Relaxed surfaces of Ta3Ga10Ru12Ge (Amm2)

Miller indices refer to the conventional cell with roughly a = 4.4 Å, b = 4.4 Å, c = 38.4 Å. A slab's termination, or an adsorbate's site, needn't be the most stable one. Unless it was free, the lattice is the bulk crystal's, which may come from another functional.

A (001) slab (10 Ga, 1 Ge, 12 Ru and 3 Ta atoms), relaxed in r2SCAN with the first 15 atoms held:
26
Lattice="4.3538 0 0 0 4.359 0 0 0 32.6658" pbc="T T F"
Ta 2.177 2.18 10.456
Ru 2.177 0 11.89
Ru 0 2.18 11.889
Ga 0 0 13.375
Ga 2.177 2.18 13.416
Ru 2.177 0 14.813
Ru 0 2.18 14.813
Ta 0 0 16.365
Ga 2.177 2.18 16.366
Ru 2.177 0 17.909
Ru 0 2.18 17.91
Ga 2.177 2.18 19.32
Ga 0 0 19.356
Ru 2.177 0 20.824
Ru 0 2.18 20.826
Ge 2.177 2.18 7.463
Ga 0 0 7.556
Ru 2.177 0 8.793
Ru 0 2.18 8.792
Ga 0 0 10.397
Ga 0 0 22.335
Ta 2.177 2.18 22.281
Ru 2.177 0 23.961
Ru 0 2.18 23.963
Ga 0 0 25.194
Ga 2.177 2.18 25.188

A (001) slab (10 Ga, 1 Ge, 12 Ru and 3 Ta atoms), relaxed in r2SCAN with the first 20 atoms held:
26
Lattice="4.3538 0 0 0 4.359 0 0 0 32.6658" pbc="T T F"
Ga 0 0 6.222
Ga 2.177 2.18 6.227
Ru 2.177 0 7.455
Ru 0 2.18 7.453
Ga 0 0 9.081
Ta 2.177 2.18 9.135
Ru 2.177 0 10.592
Ru 0 2.18 10.59
Ga 0 0 12.06
Ga 2.177 2.18 12.095
Ru 2.177 0 13.507
Ru 0 2.18 13.506
Ga 2.177 2.18 15.05
Ta 0 0 15.051
Ru 2.177 0 16.603
Ru 0 2.18 16.602
Ga 0 0 18.041
Ga 2.177 2.18 18
Ru 2.177 0 19.526
Ru 0 2.18 19.526
Ga 0 0 21.016
Ta 2.177 2.18 20.996
Ru 2.177 0 22.635
Ru 0 2.18 22.636
Ga 0 0 23.866
Ge 2.177 2.18 23.983

A (001) slab with H added as an adsorbate (20 Ga, 2 Ge, 1 H, 24 Ru and 6 Ta atoms), relaxed in r2SCAN with the first 40 atoms held:
53
Lattice="4.3538 4.359 0 -4.3538 4.359 0 0 0 32.6658" pbc="T T F"
Ga 0 0 6.222
Ga -2.177 2.18 6.227
Ga 2.177 2.18 6.227
Ga 0 4.359 6.222
Ru 0 2.18 7.453
Ru -2.177 4.359 7.455
Ru 2.177 4.359 7.455
Ru 0 6.539 7.453
Ga 0 0 9.081
Ta -2.177 2.18 9.135
Ta 2.177 2.18 9.135
Ga 0 4.359 9.081
Ru 0 2.18 10.59
Ru -2.177 4.359 10.592
Ru 2.177 4.359 10.592
Ru 0 6.539 10.59
Ga 0 0 12.06
Ga -2.177 2.18 12.095
Ga 2.177 2.18 12.095
Ga 0 4.359 12.06
Ru 0 2.18 13.506
Ru -2.177 4.359 13.507
Ru 2.177 4.359 13.507
Ru 0 6.539 13.506
Ga -2.177 2.18 15.05
Ga 2.177 2.18 15.05
Ta 0 0 15.051
Ta 0 4.359 15.051
Ru 0 2.18 16.602
Ru -2.177 4.359 16.603
Ru 2.177 4.359 16.603
Ru 0 6.539 16.602
Ga 0 0 18.041
Ga -2.177 2.18 18
Ga 2.177 2.18 18
Ga 0 4.359 18.041
Ru 0 2.18 19.526
Ru -2.177 4.359 19.526
Ru 2.177 4.359 19.526
Ru 0 6.539 19.526
Ga 0 0 21.024
Ta -2.177 2.18 20.991
Ta 2.177 2.18 20.983
Ga 0 4.359 21.024
Ru 0.014 2.18 22.653
Ru 2.176 4.344 22.652
Ru -2.177 4.374 22.652
Ru -0.014 6.539 22.653
Ga 0 0.001 23.872
Ga 0 4.359 23.872
Ge -2.176 2.18 23.966
Ge 2.178 2.18 24
H -2.175 6.539 25.532

A (001) slab with H added as an adsorbate (20 Ga, 2 Ge, 1 H, 24 Ru and 6 Ta atoms), relaxed in r2SCAN with the first 40 atoms held:
53
Lattice="4.3538 4.359 0 -4.3538 4.359 0 0 0 32.6658" pbc="T T F"
Ga 0 0 6.222
Ga -2.177 2.18 6.227
Ga 2.177 2.18 6.227
Ga 0 4.359 6.222
Ru 0 2.18 7.453
Ru -2.177 4.359 7.455
Ru 2.177 4.359 7.455
Ru 0 6.539 7.453
Ga 0 0 9.081
Ta -2.177 2.18 9.135
Ta 2.177 2.18 9.135
Ga 0 4.359 9.081
Ru 0 2.18 10.59
Ru -2.177 4.359 10.592
Ru 2.177 4.359 10.592
Ru 0 6.539 10.59
Ga 0 0 12.06
Ga -2.177 2.18 12.095
Ga 2.177 2.18 12.095
Ga 0 4.359 12.06
Ru 0 2.18 13.506
Ru -2.177 4.359 13.507
Ru 2.177 4.359 13.507
Ru 0 6.539 13.506
Ga -2.177 2.18 15.05
Ga 2.177 2.18 15.05
Ta 0 0 15.051
Ta 0 4.359 15.051
Ru 0 2.18 16.602
Ru -2.177 4.359 16.603
Ru 2.177 4.359 16.603
Ru 0 6.539 16.602
Ga 0 0 18.041
Ga -2.177 2.18 18
Ga 2.177 2.18 18
Ga 0 4.359 18.041
Ru 0 2.18 19.526
Ru -2.177 4.359 19.526
Ru 2.177 4.359 19.526
Ru 0 6.539 19.526
Ta -2.177 2.18 20.986
Ta 2.177 2.18 20.986
Ga 0 4.359 21.039
Ga 0 0 21.056
Ru 0 2.163 22.646
Ru -2.193 4.359 22.646
Ru 2.193 4.359 22.646
Ru 0 6.556 22.647
Ge -2.177 2.18 23.907
Ge 2.177 2.18 23.907
Ga 0 4.359 23.887
Ga 0 0 24.166
H 0 0.001 25.713

A (001) slab with H added as an adsorbate (20 Ga, 2 Ge, 1 H, 24 Ru and 6 Ta atoms), relaxed in r2SCAN with the first 40 atoms held:
53
Lattice="4.3538 4.359 0 -4.3538 4.359 0 0 0 32.6658" pbc="T T F"
Ge -2.177 2.18 6.213
Ge 2.177 2.18 6.213
Ga 0 0 6.306
Ga 0 4.359 6.306
Ru 0 2.18 7.542
Ru -2.177 4.359 7.543
Ru 2.177 4.359 7.543
Ru 0 6.539 7.542
Ga 0 0 9.147
Ga 0 4.359 9.147
Ta -2.177 2.18 9.206
Ta 2.177 2.18 9.206
Ru 0 2.18 10.639
Ru -2.177 4.359 10.64
Ru 2.177 4.359 10.64
Ru 0 6.539 10.639
Ga 0 0 12.125
Ga 0 4.359 12.125
Ga -2.177 2.18 12.166
Ga 2.177 2.18 12.166
Ru 0 2.18 13.563
Ru -2.177 4.359 13.563
Ru 2.177 4.359 13.563
Ru 0 6.539 13.563
Ta 0 0 15.115
Ga -2.177 2.18 15.116
Ga 2.177 2.18 15.116
Ta 0 4.359 15.115
Ru 0 2.18 16.66
Ru -2.177 4.359 16.659
Ru 2.177 4.359 16.659
Ru 0 6.539 16.66
Ga 0 0 18.106
Ga -2.177 2.18 18.07
Ga 2.177 2.18 18.07
Ga 0 4.359 18.106
Ru 0 2.18 19.576
Ru -2.177 4.359 19.574
Ru 2.177 4.359 19.574
Ru 0 6.539 19.576
Ta -2.177 2.18 21.042
Ta 2.177 2.18 21.042
Ga 0 0 21.133
Ga 0 4.359 21.102
Ru 0 2.163 22.704
Ru -2.194 4.359 22.704
Ru 2.194 4.359 22.704
Ru 0 6.556 22.705
Ga -2.177 2.179 23.929
Ga 2.177 2.179 23.929
Ga 0 4.359 23.904
Ga 0 0 24.223
H 0 0 25.782

A (001) slab with CO added as an adsorbate (1 C, 20 Ga, 2 Ge, 1 O, 24 Ru and 6 Ta atoms), relaxed in r2SCAN with the first 40 atoms held:
54
Lattice="4.3538 4.359 0 -4.3538 4.359 0 0 0 32.6658" pbc="T T F"
Ga 0 0 6.222
Ga -2.177 2.18 6.227
Ga 2.177 2.18 6.227
Ga 0 4.359 6.222
Ru 0 2.18 7.453
Ru -2.177 4.359 7.455
Ru 2.177 4.359 7.455
Ru 0 6.539 7.453
Ga 0 0 9.081
Ta -2.177 2.18 9.135
Ta 2.177 2.18 9.135
Ga 0 4.359 9.081
Ru 0 2.18 10.59
Ru -2.177 4.359 10.592
Ru 2.177 4.359 10.592
Ru 0 6.539 10.59
Ga 0 0 12.06
Ga -2.177 2.18 12.095
Ga 2.177 2.18 12.095
Ga 0 4.359 12.06
Ru 0 2.18 13.506
Ru -2.177 4.359 13.507
Ru 2.177 4.359 13.507
Ru 0 6.539 13.506
Ga -2.177 2.18 15.05
Ga 2.177 2.18 15.05
Ta 0 0 15.051
Ta 0 4.359 15.051
Ru 0 2.18 16.602
Ru -2.177 4.359 16.603
Ru 2.177 4.359 16.603
Ru 0 6.539 16.602
Ga 0 0 18.041
Ga -2.177 2.18 18
Ga 2.177 2.18 18
Ga 0 4.359 18.041
Ru 0 2.18 19.526
Ru -2.177 4.359 19.526
Ru 2.177 4.359 19.526
Ru 0 6.539 19.526
Ga 0 0 21.019
Ta -2.177 2.179 21
Ta 2.177 2.179 21
Ga 0 4.359 21.024
Ru 0 2.163 22.637
Ru -2.191 4.358 22.637
Ru 2.192 4.358 22.637
Ru 0 6.552 22.638
Ga -4.353 4.358 23.924
Ga 0 4.357 23.853
Ge -2.176 2.178 23.995
Ge -2.178 6.536 23.994
C 0.003 8.709 26.003
O -0.001 8.693 27.134

A (001) slab with CO added as an adsorbate (1 C, 20 Ga, 2 Ge, 1 O, 24 Ru and 6 Ta atoms), relaxed in r2SCAN with the first 40 atoms held:
54
Lattice="4.3538 4.359 0 -4.3538 4.359 0 0 0 32.6658" pbc="T T F"
Ge -2.177 2.18 6.213
Ge 2.177 2.18 6.213
Ga 0 0 6.306
Ga 0 4.359 6.306
Ru 0 2.18 7.542
Ru -2.177 4.359 7.543
Ru 2.177 4.359 7.543
Ru 0 6.539 7.542
Ga 0 0 9.147
Ga 0 4.359 9.147
Ta -2.177 2.18 9.206
Ta 2.177 2.18 9.206
Ru 0 2.18 10.639
Ru -2.177 4.359 10.64
Ru 2.177 4.359 10.64
Ru 0 6.539 10.639
Ga 0 0 12.125
Ga 0 4.359 12.125
Ga -2.177 2.18 12.166
Ga 2.177 2.18 12.166
Ru 0 2.18 13.563
Ru -2.177 4.359 13.563
Ru 2.177 4.359 13.563
Ru 0 6.539 13.563
Ta 0 0 15.115
Ga -2.177 2.18 15.116
Ga 2.177 2.18 15.116
Ta 0 4.359 15.115
Ru 0 2.18 16.66
Ru -2.177 4.359 16.659
Ru 2.177 4.359 16.659
Ru 0 6.539 16.66
Ga 0 0 18.106
Ga -2.177 2.18 18.07
Ga 2.177 2.18 18.07
Ga 0 4.359 18.106
Ru 0 2.18 19.576
Ru -2.177 4.359 19.574
Ru 2.177 4.359 19.574
Ru 0 6.539 19.576
Ta -2.177 2.179 21.031
Ta 2.177 2.179 21.031
Ga 0 0 21.092
Ga 0 4.359 21.089
Ru 0 2.164 22.715
Ru -2.192 4.359 22.714
Ru 2.192 4.359 22.714
Ru 0 6.553 22.715
Ga -2.177 2.179 23.935
Ga 2.176 2.179 23.935
Ga 0 4.358 23.923
Ga 0 -0.001 24.031
C 0 8.71 26.071
O -0.001 8.701 27.211

A (001) slab (20 Ga, 2 Ge, 24 Ru and 6 Ta atoms), relaxed in HSE06+D4 with the first 40 atoms held:
52
Lattice="4.3538 4.359 0 -4.3538 4.359 0 0 0 32.6658" pbc="T T F"
Ga 0 0 6.222
Ga -2.177 2.18 6.227
Ga 2.177 2.18 6.227
Ga 0 4.359 6.222
Ru 0 2.18 7.453
Ru -2.177 4.359 7.455
Ru 2.177 4.359 7.455
Ru 0 6.539 7.453
Ga 0 0 9.081
Ta -2.177 2.18 9.135
Ta 2.177 2.18 9.135
Ga 0 4.359 9.081
Ru 0 2.18 10.59
Ru -2.177 4.359 10.592
Ru 2.177 4.359 10.592
Ru 0 6.539 10.59
Ga 0 0 12.06
Ga -2.177 2.18 12.095
Ga 2.177 2.18 12.095
Ga 0 4.359 12.06
Ru 0 2.18 13.506
Ru -2.177 4.359 13.507
Ru 2.177 4.359 13.507
Ru 0 6.539 13.506
Ga -2.177 2.18 15.05
Ga 2.177 2.18 15.05
Ta 0 0 15.051
Ta 0 4.359 15.051
Ru 0 2.18 16.602
Ru -2.177 4.359 16.603
Ru 2.177 4.359 16.603
Ru 0 6.539 16.602
Ga 0 0 18.041
Ga -2.177 2.18 18
Ga 2.177 2.18 18
Ga 0 4.359 18.041
Ru 0 2.18 19.526
Ru -2.177 4.359 19.526
Ru 2.177 4.359 19.526
Ru 0 6.539 19.526
Ga 0 0 20.968
Ta -2.177 2.18 20.956
Ta 2.177 2.18 20.956
Ga 0 4.359 20.968
Ru 0 2.18 22.585
Ru -2.177 4.359 22.584
Ru 2.177 4.359 22.584
Ru 0 6.539 22.585
Ga 0 0 23.816
Ga 0 4.359 23.816
Ge -2.177 2.18 23.895
Ge 2.177 2.18 23.895

A (001) slab with H added as an adsorbate (20 Ga, 2 Ge, 1 H, 24 Ru and 6 Ta atoms), relaxed in HSE06+D4 with the first 40 atoms held:
53
Lattice="4.3538 4.359 0 -4.3538 4.359 0 0 0 32.6658" pbc="T T F"
Ga 0 0 6.222
Ga -2.177 2.18 6.227
Ga 2.177 2.18 6.227
Ga 0 4.359 6.222
Ru 0 2.18 7.453
Ru -2.177 4.359 7.455
Ru 2.177 4.359 7.455
Ru 0 6.539 7.453
Ga 0 0 9.081
Ta -2.177 2.18 9.135
Ta 2.177 2.18 9.135
Ga 0 4.359 9.081
Ru 0 2.18 10.59
Ru -2.177 4.359 10.592
Ru 2.177 4.359 10.592
Ru 0 6.539 10.59
Ga 0 0 12.06
Ga -2.177 2.18 12.095
Ga 2.177 2.18 12.095
Ga 0 4.359 12.06
Ru 0 2.18 13.506
Ru -2.177 4.359 13.507
Ru 2.177 4.359 13.507
Ru 0 6.539 13.506
Ga -2.177 2.18 15.05
Ga 2.177 2.18 15.05
Ta 0 0 15.051
Ta 0 4.359 15.051
Ru 0 2.18 16.602
Ru -2.177 4.359 16.603
Ru 2.177 4.359 16.603
Ru 0 6.539 16.602
Ga 0 0 18.041
Ga -2.177 2.18 18
Ga 2.177 2.18 18
Ga 0 4.359 18.041
Ru 0 2.18 19.526
Ru -2.177 4.359 19.526
Ru 2.177 4.359 19.526
Ru 0 6.539 19.526
Ga 0 0 20.974
Ta -2.177 2.18 20.955
Ta 2.177 2.18 20.955
Ga 0 4.359 20.974
Ru 0.013 2.18 22.595
Ru 2.177 4.345 22.595
Ru -2.176 4.373 22.595
Ru -0.013 6.539 22.596
Ga 0 0 23.803
Ga 0 4.359 23.803
Ge -2.177 2.18 23.881
Ge 2.177 2.18 23.927
H 2.174 2.18 25.462

A (001) slab with CO added as an adsorbate (1 C, 20 Ga, 2 Ge, 1 O, 24 Ru and 6 Ta atoms), relaxed in HSE06+D4 with the first 40 atoms held:
54
Lattice="4.3538 4.359 0 -4.3538 4.359 0 0 0 32.6658" pbc="T T F"
Ga 0 0 6.222
Ga -2.177 2.18 6.227
Ga 2.177 2.18 6.227
Ga 0 4.359 6.222
Ru 0 2.18 7.453
Ru -2.177 4.359 7.455
Ru 2.177 4.359 7.455
Ru 0 6.539 7.453
Ga 0 0 9.081
Ta -2.177 2.18 9.135
Ta 2.177 2.18 9.135
Ga 0 4.359 9.081
Ru 0 2.18 10.59
Ru -2.177 4.359 10.592
Ru 2.177 4.359 10.592
Ru 0 6.539 10.59
Ga 0 0 12.06
Ga -2.177 2.18 12.095
Ga 2.177 2.18 12.095
Ga 0 4.359 12.06
Ru 0 2.18 13.506
Ru -2.177 4.359 13.507
Ru 2.177 4.359 13.507
Ru 0 6.539 13.506
Ga -2.177 2.18 15.05
Ga 2.177 2.18 15.05
Ta 0 0 15.051
Ta 0 4.359 15.051
Ru 0 2.18 16.602
Ru -2.177 4.359 16.603
Ru 2.177 4.359 16.603
Ru 0 6.539 16.602
Ga 0 0 18.041
Ga -2.177 2.18 18
Ga 2.177 2.18 18
Ga 0 4.359 18.041
Ru 0 2.18 19.526
Ru -2.177 4.359 19.526
Ru 2.177 4.359 19.526
Ru 0 6.539 19.526
Ga 0 0 20.97
Ta -2.177 2.18 20.964
Ta 2.177 2.179 20.964
Ga 0 4.359 20.974
Ru 0 2.166 22.588
Ru -2.19 4.359 22.586
Ru 2.19 4.359 22.586
Ru 0 6.552 22.586
Ga 0 0.001 23.848
Ga 0 4.359 23.801
Ge 2.179 2.18 23.907
Ge 2.175 6.539 23.908
C 0.001 8.711 25.975
O 0.001 8.704 27.099
